Relaxed crystal structures

TlGaF4 (C2/c), relaxed in HSE06:
{"group": "C2/c", "cell": {"a": 13.957, "b": 5.287, "c": 5.344, "beta": 112.54}, "sites": [["Tl", "4e", 0, 0.2421, 0.25], ["Ga", "4c", 0.25, 0.25, 0], ["F", "8f", 0.1111, 0.3282, 0.8482], ["F", "8f", 0.2218, 0.0406, 0.2608]]}

TlAlF4 (C2/c), relaxed in HSE06:
{"group": "C2/c", "cell": {"a": 13.823, "b": 5.136, "c": 5.169, "beta": 111.69}, "sites": [["Tl", "4e", 0, 0.244, 0.25], ["Al", "4c", 0.25, 0.25, 0], ["F", "8f", 0.1142, 0.3048, 0.8621], ["F", "8f", 0.232, 0.0171, 0.249]]}

TlSbF4 (P21/m), relaxed in HSE06:
{"group": "P2_1/m", "cell": {"a": 4.71, "b": 7.167, "c": 7.536, "beta": 97.86}, "sites": [["Tl", "2e", 1.1453, 0.75, 0.3607], ["Sb", "2e", 0.3963, 0.25, 0.1292], ["F", "4f", 0.4392, 0.5347, 0.1817], ["F", "2e", 0.3741, 0.25, 0.387], ["F", "2e", 0.8109, 0.25, 0.1821]]}

RbSbF4 (P21/m), relaxed in HSE06:
{"group": "P2_1/m", "cell": {"a": 4.454, "b": 7.268, "c": 7.882, "beta": 98.64}, "sites": [["Rb", "2e", 1.0081, 0.75, 0.336], ["Sb", "2e", 0.4243, 0.25, 0.1672], ["F", "4f", 0.471, 0.5286, 0.21], ["F", "2e", 0.4228, 0.25, 0.413], ["F", "2e", 0.8716, 0.25, 0.2197]]}

TlIF4 (I4/mcm), relaxed in HSE06:
{"group": "I4/mcm", "cell": {"a": 6.674, "c": 11.945}, "sites": [["Tl", "4a", 0, 0, 0.25], ["I", "4d", 0, 0.5, 0], ["F", "16l", 0.1513, 0.6513, 0.1205]]}

TlAlF4 (I4/mcm), relaxed in HSE06:
{"group": "I4/mcm", "cell": {"a": 5.151, "c": 12.909}, "sites": [["Tl", "4b", 0, 0.5, 0.25], ["Al", "4c", 0, 0, 0], ["F", "8f", 0, 0, 0.1372], ["F", "8h", 0.2189, 0.7189, 0]]}

TlBF4 (I41/amd), relaxed in HSE06:
{"group": "I4_1/amd", "origin": 2, "cell": {"a": 5.299, "c": 13.891}, "sites": [["Tl", "4a", 0, 0.75, 0.125], ["B", "4b", 0, 0.25, 0.375], ["F", "16h", 0, 0.0332, 0.3174]]}

NaBF4 (I41/a), relaxed in HSE06:
{"group": "I4_1/a", "origin": 2, "cell": {"a": 4.766, "c": 11.977}, "sites": [["Na", "4b", 0, 0.25, 0.625], ["B", "4a", 0, 0.25, 0.125], ["F", "16f", 0.1048, 0.0304, 0.1905]]}

TlIF4 (C2/m), relaxed in HSE06:
{"group": "C2/m", "cell": {"a": 6.948, "b": 6.908, "c": 5.919, "beta": 100.3}, "sites": [["Tl", "2d", 0, 0.5, 0.5], ["I", "2a", 0, 0, 0], ["F", "8j", 0.1283, 0.2035, 0.2236]]}

TlAlF4 (Cmcm), relaxed in HSE06:
{"group": "Cmcm", "cell": {"a": 3.691, "b": 13.572, "c": 7.322}, "sites": [["Tl", "4c", 0.5, 0.2227, 0.75], ["Al", "4a", 0, 0, 0], ["F", "4b", 0.5, 0, 0], ["F", "4c", 0, 1.0151, 0.25], ["F", "8f", 0, 0.1298, -0.0269]]}

TlAsF4 (P21/m), relaxed in HSE06:
{"group": "P2_1/m", "cell": {"a": 4.657, "b": 6.95, "c": 8.815, "beta": 111.16}, "sites": [["Tl", "2e", 0.1176, 0.75, 0.2631], ["As", "2e", 0.5578, 0.25, 0.1778], ["F", "4f", 0.6005, 0.5244, 0.2011], ["F", "2e", 0.6477, 0.25, 0.389], ["F", "2e", 0.9404, 0.25, 0.1861]]}

TlAsF4 (P21/m), relaxed in r2SCAN:
{"group": "P2_1/m", "cell": {"a": 4.482, "b": 6.677, "c": 7.335, "beta": 101.47}, "sites": [["Tl", "2e", 0.0332, 0.75, 0.3218], ["As", "2e", 0.4186, 0.25, 0.1577], ["F", "4f", 0.4524, 0.5361, 0.1908], ["F", "2e", 0.4022, 0.25, 0.397], ["F", "2e", 0.8196, 0.25, 0.2028]]}
